Relaxed structures: Fd-3m MgIn2S4(100) on I-42m Cu2HgGeS4(001)

1 cell of MgIn2S4(100) on 2 of Cu2HgGeS4(001), with [01-1] along [110]; the film is strained by +2.0% and +2.0% in the plane and −2.7% along its normal. The learned potential PET-MAD placed the film on the substrate, for up to three pairs of terminations. DFT then relaxed up to 6 Å on each side of the interface, with the rest of the substrate held and the rest of the film rigid, and the same atoms of each slab alone.

The interface (20 Cu, 10 Ge, 10 Hg, 14 In, 7 Mg and 68 S atoms), relaxed in r2SCAN+rVV10:
129
Lattice="5.4911 5.4911 0 -5.4911 5.4911 0 0 0 60.48" pbc="T T F"
Cu 0.001 2.759 7.802
Cu 0.001 8.25 7.802
S -3.825 4.066 7.933
S 1.667 4.066 7.933
S -1.653 6.927 7.933
S 3.838 6.927 7.933
Hg -0.002 5.491 9.269
Hg 5.489 5.491 9.269
Ge -2.745 2.746 9.397
Ge 2.746 2.746 9.397
S 1.494 1.497 10.79
S -1.488 3.991 10.791
S 1.494 6.988 10.79
S -1.488 9.482 10.791
Cu 0.002 2.743 11.977
Cu -2.743 5.487 11.965
Cu 2.748 5.487 11.965
Cu 0.002 8.234 11.977
S -1.236 1.236 13.166
S -4.255 4.255 13.166
S 1.236 4.255 13.166
S -1.236 6.727 13.166
Ge 0 0 14.581
Hg -2.746 2.746 14.581
Hg 2.746 2.746 14.581
Ge 0 5.491 14.581
S 1.236 1.236 15.996
S -1.236 4.255 15.996
S 4.255 4.255 15.996
S 1.236 6.727 15.996
Cu 0 2.746 17.191
Cu -2.746 5.491 17.191
Cu 2.746 5.491 17.191
Cu 0 8.237 17.191
S -1.51 1.51 18.386
S -3.981 3.981 18.386
S 1.51 3.981 18.386
S -1.51 7.001 18.386
Hg 0 0 19.801
Ge -2.746 2.746 19.801
Ge 2.746 2.746 19.801
Hg 0 5.491 19.801
S 1.51 1.51 21.216
S -1.51 3.981 21.216
S 3.981 3.981 21.216
S 1.51 7.001 21.216
Cu 0 2.746 22.411
Cu -2.746 5.491 22.411
Cu 2.746 5.491 22.411
Cu 0 8.237 22.411
S -1.236 1.236 23.606
S -4.256 4.256 23.606
S 1.236 4.255 23.606
S -1.236 6.727 23.606
Ge 0 0 25.021
Hg -2.746 2.746 25.021
Hg 2.746 2.746 25.021
Ge 0 5.491 25.021
S 1.236 1.236 26.436
S -1.236 4.255 26.436
S 4.256 4.256 26.436
S 1.236 6.727 26.436
Cu -0.011 2.726 27.63
Cu -2.737 5.503 27.63
Cu 2.742 5.489 27.63
Cu 0.021 8.259 27.622
S -3.997 4.024 28.828
S 1.486 3.983 28.82
S -1.501 7.03 28.807
S 4.006 6.961 28.829
Ge 2.697 2.716 30.234
Ge -2.706 2.779 30.176
Hg -0.135 5.374 30.205
Hg -0.026 10.912 30.401
S 1.4 7.106 31.518
S -1.582 3.959 31.69
S 3.788 4.005 31.7
S -3.852 6.895 31.687
Cu -0.276 2.285 32.298
Cu -0.546 7.849 32.559
In 2.074 6.381 33.95
S 4.484 6.374 33.886
S -0.4 6.222 34.033
Mg -0.119 1.831 35.854
In -0.724 6.69 36.494
S -0.623 9.255 36.45
S -3.453 6.429 36.608
S 1.967 6.698 36.639
S -1.022 3.925 36.677
In -3.643 3.801 36.912
Mg 3.405 5.094 37.934
S -0.876 6.499 39.134
S -0.668 1.178 39.238
In -0.791 3.859 39.238
In -3.501 6.612 39.224
S 1.845 3.729 39.257
S -3.426 3.97 39.398
Mg 0.572 7.93 40.553
S -0.715 3.703 41.832
S -3.637 6.658 41.831
In -0.803 1.064 41.861
In 1.941 3.808 41.861
S 2.032 6.449 41.892
S -0.893 9.404 41.893
Mg -2.174 5.185 43.172
S -0.906 0.979 44.448
S 2.05 3.9 44.447
S -3.652 3.721 44.509
S -0.696 6.648 44.511
In 1.944 6.555 44.48
In -0.801 9.303 44.48
Mg 0.572 2.439 45.789
S -3.352 6.437 46.895
In -3.479 3.801 47.095
In -0.715 6.505 47.112
S 1.875 6.653 47.074
S -0.676 9.14 47.073
S -0.84 3.9 47.257
Mg 3.182 5.007 48.335
In -3.532 6.675 49.359
S -0.675 1.049 49.465
S -3.474 4.079 49.65
S -0.913 6.505 49.762
S 1.902 3.62 49.925
In -0.718 3.773 49.935
Mg -0.089 8.704 50.655
In -0.881 0.907 51.978
S -1.108 3.228 52.357
S -0.594 9.709 52.745

The strained slab of Fd-3m MgIn2S4(100) alone (14 In, 7 Mg and 28 S atoms), relaxed in r2SCAN+rVV10:
49
Lattice="5.4911 5.4911 0 -5.4911 5.4911 0 0 0 33.6" pbc="T T F"
S -1.234 1.284 7.204
S -0.243 6.287 7.606
In 2.076 6.505 7.952
Mg -0.174 1.833 9.248
In -0.783 6.643 10.03
S -0.632 9.257 10.063
S -3.516 6.455 10.198
S -1.072 3.891 10.305
S 1.939 6.682 10.482
In -3.675 3.829 10.583
Mg 3.468 5.064 11.628
S -0.911 6.52 12.718
S -0.666 1.197 12.899
S 1.829 3.747 12.894
In -0.809 3.881 12.868
In -3.518 6.646 12.852
S -3.448 4.006 13.056
Mg 0.553 7.939 14.185
In -0.822 1.073 15.493
S -0.734 3.713 15.464
In 1.923 3.817 15.493
S 2.013 6.458 15.524
S -3.656 6.667 15.463
S -0.912 9.413 15.524
Mg -2.192 5.194 16.804
S -0.925 0.989 18.08
S -3.67 3.73 18.141
S 2.031 3.909 18.078
In 1.925 6.564 18.111
S -0.715 6.657 18.142
In -0.819 9.312 18.111
Mg 0.553 2.448 19.421
S -3.371 6.446 20.527
In -3.497 3.81 20.727
In -0.733 6.514 20.744
S 1.857 6.662 20.706
S -0.695 9.149 20.705
S -0.859 3.909 20.889
Mg 3.163 5.016 21.967
In -3.551 6.684 22.99
S -0.694 1.058 23.097
S -3.493 4.089 23.282
S -0.932 6.514 23.394
S 1.883 3.629 23.557
In -0.737 3.782 23.567
Mg -0.107 8.713 24.287
In -0.9 0.916 25.61
S -1.127 3.238 25.989
S -0.612 9.719 26.377
